Relaxed structures from a DFT study of Sn in place of Al at the 180° domain wall on (11-20) in wurtzite AlN

They can include metastable forms and reference structures, such as a clean host or a free molecule. Learned potentials proposed many of the starting structures, and made any amorphous part.

The defect with the wall at one place (Al119N120Sn, charge +1), relaxed in r2SCAN+rVV10:
240
Lattice="9.9454 0 0 0 10.7515 0 -0.0003 2.6871 23.3518" pbc="T T T"
N 2.796 2.966 0.815
Al 4.71 2.977 0.819
N 7.769 2.966 0.815
Al 9.683 2.977 0.819
N 0.31 4.739 0.816
Al 2.224 4.728 0.819
N 5.282 4.74 0.816
Al 7.196 4.729 0.82
N 2.796 8.342 0.815
N 7.768 8.342 0.817
Al 4.71 8.353 0.82
Al 9.683 8.353 0.82
N 0.31 10.115 0.812
Al 2.225 10.104 0.817
N 5.282 10.115 0.815
Al 7.196 10.104 0.819
N 2.809 0.274 2.342
Al 4.698 0.272 2.337
N 7.781 0.274 2.344
Al 9.67 0.272 2.332
N 0.322 2.056 2.345
Al 2.212 2.058 2.337
N 5.295 2.056 2.345
Al 7.184 2.059 2.337
N 2.808 5.649 2.346
Al 4.698 5.647 2.338
N 7.781 5.649 2.346
Al 9.671 5.647 2.337
N 0.322 7.431 2.344
Al 2.212 7.433 2.337
N 5.295 7.432 2.346
Al 7.184 7.434 2.338
N 2.805 2.957 3.894
Al 4.702 2.958 3.89
N 7.778 2.957 3.893
Al 9.675 2.958 3.888
N 0.319 4.747 3.892
Al 2.216 4.748 3.891
N 5.291 4.749 3.895
Al 7.188 4.748 3.891
N 2.806 8.332 3.893
Al 4.703 8.333 3.891
N 7.778 8.333 3.894
Al 9.675 8.332 3.887
N 0.32 10.122 3.884
Al 2.218 10.123 3.885
N 5.292 10.124 3.893
Al 7.188 10.123 3.888
N 0.321 2.058 5.444
Al 2.219 2.061 5.437
N 5.292 2.061 5.446
Al 7.189 2.062 5.436
N 2.806 5.644 5.446
Al 4.704 5.644 5.44
N 7.779 5.646 5.445
Al 9.676 5.643 5.435
N 0.321 7.433 5.439
Al 2.219 7.435 5.436
N 5.293 7.436 5.446
Al 7.19 7.436 5.437
N 2.809 11.022 5.438
Al 4.706 11.021 5.436
N 7.779 11.023 5.442
Al 9.676 11.021 5.42
N 2.802 2.955 6.999
Al 4.699 2.96 6.985
N 7.781 2.957 6.994
Al 9.677 2.958 6.98
N 0.319 4.744 6.992
Al 2.217 4.746 6.987
N 5.291 4.749 6.999
Al 7.187 4.749 6.986
N 2.807 8.332 6.995
Al 4.704 8.333 6.987
N 7.782 8.334 6.995
Al 9.678 8.331 6.975
N 0.325 10.123 6.971
Al 2.223 10.123 6.973
N 5.295 10.125 6.996
Al 7.189 10.122 6.98
Al 2.219 2.063 8.55
N 5.293 2.06 8.544
Al 7.177 2.063 8.533
N 2.809 5.642 8.546
Al 4.697 5.649 8.544
Al 9.671 5.647 8.529
N 7.781 5.653 8.542
N 0.329 7.422 8.526
Al 2.22 7.424 8.536
N 5.298 7.435 8.546
Al 7.185 7.435 8.537
N 2.823 11.03 8.528
Al 4.712 11.027 8.538
N 7.782 11.026 8.545
Al 9.664 11.031 8.483
N 0.319 2.058 8.559
Al 9.645 3.03 10.034
Al 9.677 8.296 10.045
N 0.359 10.05 9.957
Al 2.3 10.08 10.025
N 2.804 2.963 10.088
Al 4.725 2.986 10.064
N 7.74 2.981 10.064
Al 2.228 4.732 10.074
N 0.308 4.764 10.074
N 5.276 4.753 10.083
Al 7.184 4.752 10.065
N 2.813 8.32 10.074
Al 4.727 8.341 10.076
N 7.772 8.339 10.08
N 5.286 10.121 10.088
Al 7.194 10.099 10.059
Al 2.946 2.064 11.723
N 4.853 2.061 11.713
Al 7.791 2.103 11.715
N 9.723 2.208 11.729
Al 0.409 5.67 11.72
N 2.321 5.652 11.717
Al 5.382 5.665 11.724
N 7.3 5.655 11.715
Al 2.903 7.412 11.718
N 4.815 7.43 11.72
Al 7.863 7.42 11.725
N 9.785 7.444 11.718
Sn 0.318 11.038 11.721
N 2.411 11.016 11.69
Al 5.403 11.039 11.722
N 7.359 11.03 11.714
N 2.316 2.955 13.245
Al 2.908 4.754 13.249
N 2.315 8.337 13.248
Al 0.43 3.014 13.29
Al 5.39 2.973 13.266
N 7.274 2.978 13.268
N 4.795 4.752 13.252
Al 7.876 4.764 13.257
N 9.769 4.775 13.262
Al 0.429 8.278 13.282
Al 5.391 8.32 13.255
N 7.275 8.321 13.258
Al 2.946 10.107 13.267
N 4.829 10.124 13.253
Al 7.813 10.104 13.297
N 9.714 10.047 13.387
Al 2.904 2.062 14.813
N 4.796 2.065 14.804
Al 7.872 2.068 14.816
N 9.777 2.06 14.799
Al 0.418 5.645 14.829
N 2.314 5.642 14.803
Al 5.386 5.646 14.814
N 7.283 5.645 14.809
Al 2.905 7.432 14.816
N 4.798 7.438 14.806
Al 7.871 7.43 14.822
N 9.77 7.426 14.826
N 2.316 11.015 14.794
Al 5.385 11.029 14.826
N 7.276 11.03 14.823
Al 0.425 11.026 14.877
Al 0.414 2.958 16.372
N 2.31 2.955 16.353
Al 5.388 2.959 16.365
N 7.286 2.957 16.358
Al 2.903 4.747 16.363
N 4.799 4.748 16.356
Al 7.872 4.749 16.366
N 9.77 4.743 16.361
Al 0.415 8.329 16.378
N 2.311 8.332 16.355
Al 5.387 8.332 16.365
N 7.285 8.335 16.359
Al 2.903 10.121 16.368
N 4.796 10.124 16.359
Al 7.87 10.125 16.379
N 9.769 10.121 16.385
Al 2.902 2.061 17.914
N 4.798 2.061 17.907
Al 7.872 2.061 17.918
Al 0.415 5.642 17.919
N 2.312 5.644 17.906
Al 5.387 5.645 17.914
N 7.285 5.646 17.909
Al 2.901 7.435 17.915
N 4.798 7.436 17.907
Al 7.873 7.436 17.918
N 9.77 7.433 17.915
Al 0.416 11.021 17.935
N 2.312 11.021 17.907
Al 5.386 11.021 17.919
N 7.282 11.023 17.916
N 9.771 12.81 17.91
Al 0.416 2.958 19.464
N 2.313 2.956 19.457
Al 5.389 2.958 19.462
N 7.285 2.957 19.46
Al 2.903 4.747 19.461
N 4.799 4.748 19.458
Al 7.875 4.748 19.463
N 9.772 4.747 19.461
Al 0.416 8.331 19.467
N 2.313 8.332 19.458
Al 5.388 8.333 19.462
N 7.285 8.332 19.461
Al 2.903 10.122 19.463
N 4.799 10.124 19.46
Al 7.874 10.123 19.468
N 9.771 10.122 19.469
Al 0.42 5.646 21.016
N 2.31 5.649 21.006
Al 5.393 5.647 21.015
N 7.283 5.649 21.008
Al 2.907 7.433 21.015
N 4.796 7.431 21.007
Al 7.879 7.433 21.017
N 9.769 7.43 21.01
Al 0.421 11.023 21.021
N 2.31 11.025 21.008
Al 5.393 11.023 21.017
N 7.282 11.025 21.011
Al 2.907 12.809 21.014
N 4.796 12.807 21.006
Al 7.879 12.809 21.016
N 9.769 12.807 21.008
Al 0.408 2.977 22.533
N 2.323 2.966 22.535
Al 5.38 2.977 22.533
N 7.295 2.966 22.537
Al 2.895 4.728 22.533
N 4.809 4.739 22.537
Al 7.867 4.728 22.534
N 9.781 4.738 22.538
N 2.323 8.341 22.537
N 7.295 8.341 22.538
Al 0.408 8.352 22.535
Al 5.38 8.352 22.534
Al 2.895 10.103 22.534
N 4.809 10.114 22.538
Al 7.867 10.103 22.536
N 9.781 10.114 22.54

The defect with the wall at one place (Al119N120Sn, charge +1), relaxed in r2SCAN+rVV10:
240
Lattice="9.9454 0 0 0 10.7515 0 -0.0003 2.6871 23.3518" pbc="T T T"
N 2.805 2.966 0.817
Al 4.719 2.977 0.821
N 7.777 2.966 0.818
Al 9.692 2.977 0.821
N 0.319 4.739 0.818
Al 2.233 4.729 0.821
N 5.291 4.739 0.818
Al 7.205 4.728 0.822
N 2.805 8.342 0.817
N 7.777 8.342 0.819
Al 4.719 8.352 0.822
Al 9.691 8.352 0.821
N 0.318 10.114 0.814
Al 2.233 10.104 0.819
N 5.291 10.115 0.817
Al 7.205 10.104 0.821
N 2.818 0.274 2.344
Al 4.707 0.272 2.338
N 7.79 0.274 2.347
Al 9.679 0.272 2.333
N 0.331 2.056 2.346
Al 2.221 2.059 2.338
N 5.304 2.056 2.348
Al 7.193 2.058 2.34
N 2.817 5.649 2.347
Al 4.707 5.647 2.34
N 7.79 5.649 2.349
Al 9.68 5.647 2.339
N 0.331 7.431 2.346
Al 2.221 7.434 2.339
N 5.303 7.432 2.348
Al 7.193 7.434 2.341
N 2.814 2.958 3.894
Al 4.712 2.958 3.893
N 7.787 2.957 3.897
Al 9.684 2.958 3.89
N 0.328 4.748 3.894
Al 2.225 4.748 3.892
N 5.301 4.749 3.897
Al 7.197 4.748 3.894
N 2.815 8.333 3.895
Al 4.712 8.333 3.893
N 7.787 8.333 3.897
Al 9.684 8.332 3.889
N 0.329 10.122 3.886
Al 2.226 10.123 3.887
N 5.301 10.124 3.895
Al 7.197 10.123 3.891
N 0.329 2.059 5.444
Al 2.228 2.062 5.437
N 5.302 2.061 5.448
Al 7.198 2.062 5.441
N 2.816 5.646 5.447
Al 4.713 5.645 5.441
N 7.788 5.644 5.449
Al 9.685 5.643 5.436
N 0.33 7.433 5.441
Al 2.227 7.436 5.437
N 5.302 7.437 5.448
Al 7.199 7.435 5.44
N 2.818 11.023 5.439
Al 4.714 11.022 5.436
N 7.788 11.021 5.448
Al 9.684 11.021 5.42
N 2.814 2.958 6.997
Al 4.712 2.959 6.989
N 7.79 2.955 7.002
Al 9.686 2.958 6.982
N 0.33 4.744 6.994
Al 2.229 4.75 6.989
N 5.302 4.748 6.999
Al 7.198 4.748 6.992
N 2.815 8.336 6.996
Al 4.713 8.333 6.99
N 7.789 8.333 7
Al 9.686 8.33 6.978
N 0.331 10.122 6.97
Al 2.23 10.126 6.976
N 5.304 10.125 6.996
Al 7.197 10.121 6.987
Al 2.228 2.068 8.54
Al 7.196 2.063 8.542
N 2.817 5.646 8.546
Al 4.714 5.646 8.541
Al 9.682 5.646 8.526
N 0.331 7.426 8.53
Al 2.229 7.431 8.533
N 5.303 7.439 8.549
Al 7.195 7.433 8.539
N 2.824 11.03 8.532
Al 4.715 11.03 8.529
Al 9.675 11.027 8.478
N 0.324 2.061 8.556
N 5.304 2.065 8.551
N 7.786 5.642 8.552
N 7.784 11.016 8.561
N 0.386 10.048 9.968
N 2.826 2.978 10.087
Al 4.71 2.973 10.089
N 7.784 2.955 10.11
Al 9.67 3.015 10.065
N 0.331 4.775 10.093
Al 2.224 4.764 10.098
N 5.305 4.752 10.103
Al 7.192 4.755 10.106
N 2.825 8.322 10.097
Al 4.71 8.32 10.1
N 7.786 8.338 10.107
Al 9.672 8.279 10.073
Al 2.287 10.104 10.058
N 5.272 10.124 10.102
Al 7.155 10.107 10.089
Al 2.308 2.104 11.64
N 5.247 2.061 11.642
Al 7.155 2.064 11.632
N 0.377 2.209 11.626
N 2.8 5.655 11.64
Al 4.718 5.665 11.631
N 7.779 5.652 11.638
Al 9.691 5.671 11.636
N 0.315 7.444 11.637
Al 2.238 7.42 11.63
N 5.285 7.43 11.635
Al 7.197 7.412 11.637
N 2.742 11.031 11.641
Al 4.698 11.04 11.633
Sn 9.783 11.038 11.635
N 7.69 11.016 11.665
Al 0.454 3.03 13.321
N 2.36 2.981 13.291
Al 5.375 2.986 13.291
N 7.296 2.963 13.267
Al 7.872 4.732 13.281
Al 2.916 4.752 13.29
N 4.824 4.753 13.272
N 9.792 4.764 13.281
Al 0.423 8.296 13.31
N 2.328 8.339 13.275
Al 5.373 8.34 13.279
N 7.287 8.32 13.282
Al 2.907 10.1 13.296
N 4.815 10.121 13.267
Al 7.8 10.079 13.329
N 9.74 10.049 13.397
Al 2.923 2.063 14.822
N 4.806 2.06 14.811
Al 7.88 2.063 14.805
N 9.781 2.058 14.795
Al 0.429 5.647 14.826
Al 5.402 5.649 14.811
N 7.291 5.642 14.809
N 2.318 5.653 14.813
Al 2.915 7.435 14.818
N 4.801 7.434 14.809
Al 7.88 7.424 14.818
N 9.771 7.422 14.828
N 2.317 11.026 14.809
Al 5.388 11.027 14.817
N 7.276 11.029 14.826
Al 0.435 11.03 14.872
Al 0.423 2.958 16.374
N 2.319 2.956 16.36
Al 5.4 2.959 16.369
N 7.298 2.954 16.355
Al 2.912 4.749 16.369
N 4.809 4.749 16.356
Al 7.883 4.746 16.368
N 9.78 4.744 16.362
Al 0.421 8.331 16.38
N 2.318 8.334 16.359
Al 5.395 8.332 16.367
N 7.293 8.332 16.36
Al 2.911 10.121 16.375
N 4.804 10.124 16.359
Al 7.876 10.123 16.382
N 9.775 10.123 16.383
Al 2.91 2.062 17.919
N 4.807 2.06 17.909
Al 0.423 5.642 17.92
N 2.321 5.645 17.91
Al 5.396 5.644 17.915
N 7.293 5.644 17.909
Al 2.909 7.436 17.918
N 4.806 7.435 17.909
Al 7.881 7.434 17.919
N 9.778 7.433 17.916
Al 0.423 11.02 17.935
N 2.32 11.022 17.913
Al 5.394 11.021 17.919
N 7.29 11.021 17.917
Al 7.881 12.811 17.917
N 9.779 12.809 17.911
Al 0.424 2.957 19.466
N 2.321 2.957 19.461
Al 5.397 2.957 19.464
N 7.294 2.956 19.461
Al 2.911 4.747 19.464
N 4.808 4.748 19.46
Al 7.883 4.747 19.464
N 9.78 4.747 19.463
Al 0.424 8.331 19.469
N 2.321 8.332 19.462
Al 5.396 8.332 19.464
N 7.293 8.332 19.462
Al 2.911 10.122 19.467
N 4.807 10.123 19.462
Al 7.882 10.122 19.469
N 9.779 10.121 19.47
Al 0.429 5.646 21.018
N 2.319 5.649 21.009
Al 5.401 5.646 21.017
N 7.291 5.648 21.009
Al 2.915 7.433 21.018
N 4.805 7.431 21.009
Al 7.887 7.432 21.018
N 9.777 7.43 21.012
Al 0.429 11.022 21.023
N 2.318 11.025 21.011
Al 5.401 11.022 21.018
N 7.29 11.025 21.012
Al 2.915 12.809 21.017
N 4.805 12.807 21.009
Al 7.887 12.809 21.017
N 9.777 12.806 21.009
Al 0.417 2.977 22.534
N 2.331 2.966 22.538
Al 5.389 2.976 22.535
N 7.304 2.965 22.539
Al 2.903 4.728 22.535
N 4.818 4.739 22.539
Al 7.875 4.728 22.536
N 9.79 4.738 22.54
N 2.331 8.341 22.54
N 7.304 8.341 22.54
Al 0.416 8.351 22.537
Al 5.389 8.352 22.536
Al 2.903 10.103 22.536
N 4.817 10.114 22.54
Al 7.875 10.103 22.538
N 9.789 10.113 22.542

The defect with the wall at one place (Al119N120Sn, charge +1), relaxed in r2SCAN+rVV10:
240
Lattice="9.9454 0 0 0 10.7515 0 -0.0003 2.6871 23.3518" pbc="T T T"
N 2.805 2.966 0.818
Al 4.72 2.978 0.822
N 7.777 2.966 0.818
Al 9.692 2.977 0.821
N 0.319 4.739 0.818
Al 2.233 4.728 0.822
N 5.291 4.74 0.819
Al 7.206 4.728 0.822
N 2.805 8.342 0.819
N 7.777 8.342 0.819
Al 4.72 8.353 0.823
Al 9.692 8.353 0.822
N 0.318 10.115 0.815
Al 2.233 10.104 0.82
N 5.291 10.116 0.817
Al 7.205 10.104 0.821
N 2.817 0.274 2.346
Al 4.706 0.272 2.339
N 7.788 0.274 2.348
Al 9.678 0.272 2.335
N 0.33 2.056 2.348
Al 2.22 2.058 2.34
N 5.302 2.057 2.349
Al 7.192 2.058 2.341
N 2.816 5.649 2.349
Al 4.706 5.647 2.341
N 7.789 5.649 2.349
Al 9.679 5.647 2.339
N 0.33 7.431 2.346
Al 2.22 7.433 2.34
N 5.302 7.432 2.349
Al 7.192 7.433 2.34
N 2.812 2.957 3.896
Al 4.709 2.958 3.894
N 7.785 2.957 3.898
Al 9.681 2.958 3.891
N 0.326 4.748 3.895
Al 2.223 4.748 3.893
N 5.298 4.749 3.898
Al 7.195 4.748 3.894
N 2.812 8.333 3.896
Al 4.709 8.333 3.894
N 7.784 8.333 3.897
Al 9.682 8.332 3.889
N 0.326 10.123 3.888
Al 2.223 10.123 3.889
N 5.298 10.124 3.896
Al 7.194 10.123 3.891
N 0.325 2.059 5.447
Al 2.224 2.061 5.439
N 5.297 2.061 5.45
Al 7.194 2.062 5.441
N 2.812 5.645 5.448
Al 4.709 5.645 5.442
N 7.784 5.644 5.45
Al 9.682 5.643 5.438
N 0.326 7.433 5.442
Al 2.224 7.436 5.439
N 5.298 7.436 5.449
Al 7.195 7.435 5.44
N 2.813 11.022 5.442
Al 4.709 11.022 5.438
N 7.784 11.022 5.447
Al 9.68 11.021 5.423
N 2.808 2.956 6.999
Al 4.707 2.959 6.991
N 7.784 2.955 7.003
Al 9.68 2.958 6.985
N 0.325 4.744 6.995
Al 2.224 4.748 6.99
N 5.297 4.748 7
Al 7.193 4.748 6.992
N 2.81 8.335 6.998
Al 4.708 8.333 6.992
N 7.783 8.333 6.999
Al 9.68 8.33 6.979
N 0.325 10.122 6.975
Al 2.223 10.124 6.98
N 5.297 10.125 6.998
Al 7.191 10.122 6.984
Al 2.221 2.067 8.543
Al 7.189 2.064 8.546
N 2.812 5.645 8.547
Al 4.709 5.645 8.544
Al 9.679 5.645 8.53
N 0.325 7.428 8.531
Al 2.224 7.432 8.537
Al 7.19 7.433 8.539
N 2.811 11.028 8.537
Al 4.702 11.028 8.532
Al 9.671 11.025 8.487
N 0.316 2.06 8.558
N 5.296 2.063 8.553
N 7.782 5.644 8.552
N 5.297 7.437 8.551
N 7.778 11.018 8.557
N 0.367 10.064 9.992
N 2.811 2.968 10.094
Al 4.702 2.97 10.088
N 7.777 2.955 10.114
Al 9.67 3.01 10.068
N 0.324 4.777 10.097
Al 2.223 4.762 10.096
N 5.296 4.755 10.106
Al 7.189 4.758 10.1
N 2.811 8.317 10.103
Al 4.702 8.316 10.099
N 7.777 8.337 10.105
Al 9.67 8.283 10.071
Al 2.275 10.108 10.07
N 5.253 10.124 10.102
Al 7.133 10.104 10.065
Al 2.274 2.102 11.664
N 5.258 2.067 11.659
Al 7.131 2.101 11.665
N 0.372 2.197 11.659
N 2.811 5.649 11.657
Al 4.703 5.647 11.662
N 7.787 5.65 11.657
Al 9.676 5.654 11.66
N 0.322 7.446 11.653
Al 2.218 7.433 11.662
N 5.301 7.435 11.657
Al 7.188 7.432 11.662
N 2.769 11.027 11.66
Al 4.681 11.025 11.663
N 7.641 11.021 11.661
Sn 9.684 11.027 11.664
N 2.805 2.98 13.208
Al 4.713 2.993 13.203
N 7.774 2.964 13.189
Al 9.683 3.034 13.226
Al 2.235 4.746 13.197
N 5.291 4.749 13.191
Al 7.202 4.739 13.191
N 0.317 4.775 13.2
N 2.804 8.322 13.196
Al 4.711 8.332 13.192
N 7.775 8.341 13.193
Al 9.688 8.298 13.216
Al 2.296 10.093 13.232
N 5.236 10.117 13.204
Al 7.133 10.074 13.221
N 0.367 10.046 13.301
Al 7.868 2.033 14.835
N 9.793 2.049 14.818
Al 2.914 2.056 14.848
N 4.826 2.063 14.828
N 7.306 5.648 14.826
N 2.337 5.654 14.834
Al 5.392 5.663 14.84
Al 2.912 7.413 14.847
N 4.826 7.429 14.83
Al 7.868 7.411 14.848
N 9.783 7.42 14.847
N 2.358 11.038 14.845
N 7.293 11.02 14.821
Al 0.425 5.668 14.854
Al 5.371 11.048 14.852
Al 0.452 11.051 14.897
Al 0.432 2.961 16.366
N 2.321 2.962 16.364
Al 5.409 2.962 16.365
N 7.3 2.956 16.356
Al 2.921 4.747 16.366
N 4.811 4.745 16.36
Al 7.891 4.744 16.361
N 9.781 4.741 16.362
Al 0.432 8.334 16.371
N 2.322 8.339 16.361
Al 5.406 8.334 16.366
N 7.295 8.337 16.362
Al 2.927 10.12 16.381
N 4.812 10.12 16.369
Al 7.888 10.121 16.363
N 9.781 10.121 16.378
N 4.814 2.061 17.908
Al 0.428 5.644 17.921
N 2.326 5.645 17.91
Al 5.402 5.645 17.918
N 7.299 5.643 17.907
Al 2.915 7.435 17.921
N 4.812 7.436 17.91
Al 7.888 7.434 17.92
N 9.785 7.435 17.913
Al 0.429 11.021 17.934
N 2.326 11.021 17.917
Al 5.404 11.022 17.924
N 7.3 11.02 17.909
Al 2.916 12.813 17.921
Al 7.889 12.811 17.918
N 9.786 12.811 17.909
Al 0.429 2.958 19.465
N 2.326 2.957 19.462
Al 5.402 2.958 19.464
N 7.299 2.956 19.46
Al 2.915 4.748 19.465
N 4.812 4.748 19.461
Al 7.887 4.747 19.463
N 9.785 4.747 19.462
Al 0.429 8.331 19.467
N 2.326 8.333 19.462
Al 5.401 8.332 19.465
N 7.298 8.332 19.462
Al 2.916 10.123 19.469
N 4.813 10.124 19.464
Al 7.887 10.123 19.465
N 9.784 10.122 19.469
Al 0.432 5.646 21.018
N 2.322 5.649 21.01
Al 5.405 5.647 21.017
N 7.295 5.648 21.009
Al 2.918 7.433 21.019
N 4.808 7.431 21.01
Al 7.891 7.433 21.018
N 9.781 7.431 21.011
Al 0.432 11.023 21.022
N 2.322 11.025 21.013
Al 5.405 11.023 21.02
N 7.294 11.024 21.01
Al 2.919 12.809 21.018
N 4.809 12.807 21.009
Al 7.891 12.809 21.017
N 9.781 12.807 21.009
Al 0.419 2.977 22.534
N 2.333 2.966 22.54
Al 5.391 2.977 22.535
N 7.306 2.965 22.539
Al 2.905 4.728 22.536
N 4.82 4.739 22.54
Al 7.877 4.728 22.535
N 9.792 4.739 22.54
N 2.333 8.341 22.541
N 7.306 8.341 22.54
Al 0.418 8.352 22.537
Al 5.391 8.352 22.537
Al 2.905 10.103 22.538
N 4.82 10.115 22.541
Al 7.877 10.103 22.537
N 9.791 10.114 22.542

The defect with the wall at one place (Al119N120Sn, charge +1), relaxed in r2SCAN+rVV10:
240
Lattice="9.9454 0 0 0 10.7515 0 -0.0003 2.6871 23.3518" pbc="T T T"
N 2.805 2.966 0.817
Al 4.72 2.977 0.822
N 7.778 2.966 0.818
Al 9.692 2.977 0.821
N 0.319 4.739 0.818
Al 2.234 4.728 0.822
N 5.291 4.74 0.819
Al 7.206 4.728 0.822
N 2.805 8.342 0.818
N 7.777 8.342 0.819
Al 4.72 8.353 0.822
Al 9.692 8.353 0.822
N 0.319 10.115 0.815
Al 2.234 10.104 0.82
N 5.291 10.116 0.817
Al 7.206 10.104 0.821
N 2.817 0.274 2.346
Al 4.706 0.272 2.339
N 7.788 0.274 2.348
Al 9.678 0.272 2.335
N 0.33 2.056 2.348
Al 2.22 2.058 2.339
N 5.302 2.057 2.349
Al 7.192 2.058 2.341
N 2.816 5.649 2.349
Al 4.706 5.647 2.341
N 7.789 5.649 2.349
Al 9.679 5.647 2.34
N 0.33 7.431 2.347
Al 2.22 7.434 2.34
N 5.302 7.432 2.349
Al 7.192 7.434 2.341
N 2.812 2.957 3.896
Al 4.709 2.958 3.894
N 7.784 2.957 3.898
Al 9.681 2.958 3.892
N 0.326 4.748 3.896
Al 2.223 4.748 3.893
N 5.298 4.749 3.898
Al 7.195 4.748 3.895
N 2.812 8.333 3.896
Al 4.709 8.333 3.894
N 7.784 8.333 3.898
Al 9.682 8.332 3.89
N 0.326 10.123 3.888
Al 2.223 10.123 3.889
N 5.298 10.124 3.896
Al 7.194 10.123 3.891
N 0.325 2.059 5.447
Al 2.223 2.061 5.439
N 5.297 2.061 5.45
Al 7.194 2.062 5.442
N 2.812 5.646 5.448
Al 4.709 5.645 5.442
Al 9.682 5.643 5.438
N 0.326 7.434 5.443
Al 2.223 7.436 5.439
N 5.298 7.437 5.45
Al 7.194 7.436 5.441
N 2.813 11.022 5.442
Al 4.709 11.022 5.438
N 7.784 11.022 5.447
Al 9.68 11.021 5.423
N 7.784 5.645 5.45
N 2.808 2.957 6.999
Al 4.706 2.959 6.991
N 7.784 2.956 7.003
Al 9.679 2.958 6.985
N 0.325 4.745 6.996
Al 2.223 4.749 6.991
N 5.297 4.748 7.001
Al 7.192 4.748 6.993
N 2.81 8.335 6.999
Al 4.707 8.333 6.992
N 7.783 8.334 7
Al 9.679 8.33 6.98
N 0.325 10.122 6.975
Al 2.223 10.124 6.98
N 5.297 10.125 6.998
Al 7.191 10.122 6.985
Al 2.22 2.067 8.542
Al 7.189 2.065 8.546
N 2.812 5.645 8.548
Al 4.708 5.645 8.544
Al 9.678 5.646 8.53
N 0.325 7.428 8.533
Al 2.223 7.431 8.537
Al 7.19 7.434 8.54
N 2.811 11.028 8.537
Al 4.702 11.029 8.531
Al 9.67 11.026 8.486
N 0.316 2.061 8.559
N 5.295 2.064 8.553
N 7.782 5.645 8.552
N 5.296 7.438 8.551
N 7.777 11.018 8.558
N 0.367 10.062 9.991
N 2.81 2.969 10.093
Al 4.702 2.97 10.09
N 7.777 2.957 10.113
Al 9.67 3.01 10.07
N 0.323 4.777 10.098
Al 2.223 4.763 10.098
N 5.295 4.755 10.106
Al 7.19 4.761 10.103
N 2.81 8.317 10.104
Al 4.702 8.315 10.102
N 7.777 8.338 10.106
Al 9.67 8.282 10.075
Al 2.276 10.108 10.07
N 5.253 10.123 10.101
Al 7.133 10.106 10.069
Al 2.277 2.103 11.659
N 5.253 2.071 11.66
Al 7.133 2.105 11.659
N 0.368 2.201 11.661
N 2.805 5.645 11.661
Al 4.705 5.645 11.659
N 7.783 5.648 11.661
Al 9.678 5.653 11.659
Al 2.22 7.435 11.66
N 5.295 7.439 11.661
Al 7.188 7.437 11.659
N 0.316 7.454 11.662
N 2.765 11.021 11.661
Al 4.686 11.022 11.66
N 7.64 11.02 11.662
Sn 9.688 11.024 11.661
N 2.817 2.973 13.225
Al 4.701 2.972 13.234
N 7.783 2.96 13.207
N 0.329 4.773 13.22
Al 2.221 4.761 13.226
N 5.301 4.751 13.212
Al 7.188 4.757 13.221
N 2.816 8.321 13.216
Al 4.7 8.318 13.223
N 7.782 8.341 13.215
N 5.26 10.12 13.219
Al 9.669 3.013 13.255
Al 9.668 8.286 13.251
N 0.374 10.059 13.331
Al 2.274 10.106 13.254
Al 7.133 10.103 13.26
Al 7.204 2.042 14.748
N 0.315 2.056 14.74
N 5.294 2.055 14.745
Al 4.721 5.664 14.749
N 7.778 5.65 14.748
N 5.291 7.428 14.748
N 7.779 11.024 14.744
Al 2.235 2.049 14.751
N 2.808 5.653 14.751
Al 9.691 5.665 14.764
N 0.32 7.42 14.768
Al 2.236 7.412 14.758
Al 7.201 7.41 14.754
N 2.807 11.038 14.762
Al 4.714 11.049 14.762
Al 9.69 11.049 14.809
Al 0.421 2.978 16.398
N 2.333 2.965 16.38
Al 5.395 2.977 16.392
N 7.311 2.96 16.376
Al 2.909 4.728 16.392
N 4.824 4.739 16.378
Al 7.875 4.726 16.393
N 9.791 4.737 16.383
N 2.336 8.344 16.381
N 7.306 8.336 16.379
Al 0.422 8.352 16.404
Al 5.39 8.35 16.392
Al 2.911 10.105 16.402
N 4.826 10.117 16.382
Al 7.869 10.098 16.402
N 9.786 10.113 16.405
Al 0.433 5.645 17.915
N 2.323 5.648 17.91
Al 5.405 5.646 17.912
N 7.295 5.647 17.91
Al 2.919 7.433 17.915
N 4.809 7.431 17.911
Al 7.891 7.431 17.914
N 9.782 7.43 17.916
Al 0.434 11.023 17.929
N 2.324 11.025 17.916
Al 5.405 11.023 17.917
N 7.294 11.025 17.914
Al 2.92 12.811 17.914
N 4.809 12.808 17.909
Al 7.891 12.809 17.913
N 9.782 12.806 17.911
Al 0.43 2.958 19.466
N 2.327 2.956 19.459
Al 5.402 2.958 19.465
N 7.3 2.955 19.459
Al 2.916 4.747 19.465
N 4.813 4.749 19.459
Al 7.889 4.746 19.465
N 9.786 4.748 19.461
Al 0.43 8.332 19.469
N 2.327 8.331 19.461
Al 5.402 8.333 19.465
N 7.3 8.331 19.46
Al 2.917 10.122 19.469
N 4.813 10.124 19.462
Al 7.888 10.122 19.469
N 9.785 10.123 19.468
Al 0.432 5.646 21.017
N 2.322 5.649 21.009
Al 5.405 5.646 21.016
N 7.295 5.648 21.009
Al 2.919 7.433 21.017
N 4.809 7.431 21.009
Al 7.891 7.433 21.017
N 9.781 7.43 21.011
Al 0.432 11.022 21.021
N 2.322 11.025 21.011
Al 5.405 11.022 21.018
N 7.295 11.024 21.011
Al 2.919 12.809 21.016
N 4.809 12.807 21.008
Al 7.891 12.809 21.017
N 9.781 12.807 21.009
Al 0.419 2.977 22.534
N 2.334 2.965 22.538
Al 5.391 2.977 22.535
N 7.306 2.965 22.539
Al 2.906 4.728 22.535
N 4.82 4.739 22.54
Al 7.877 4.728 22.536
N 9.792 4.739 22.54
N 2.333 8.341 22.54
N 7.306 8.34 22.54
Al 0.419 8.352 22.537
Al 5.391 8.352 22.536
Al 2.906 10.103 22.537
N 4.82 10.115 22.541
Al 7.877 10.103 22.537
N 9.792 10.114 22.542
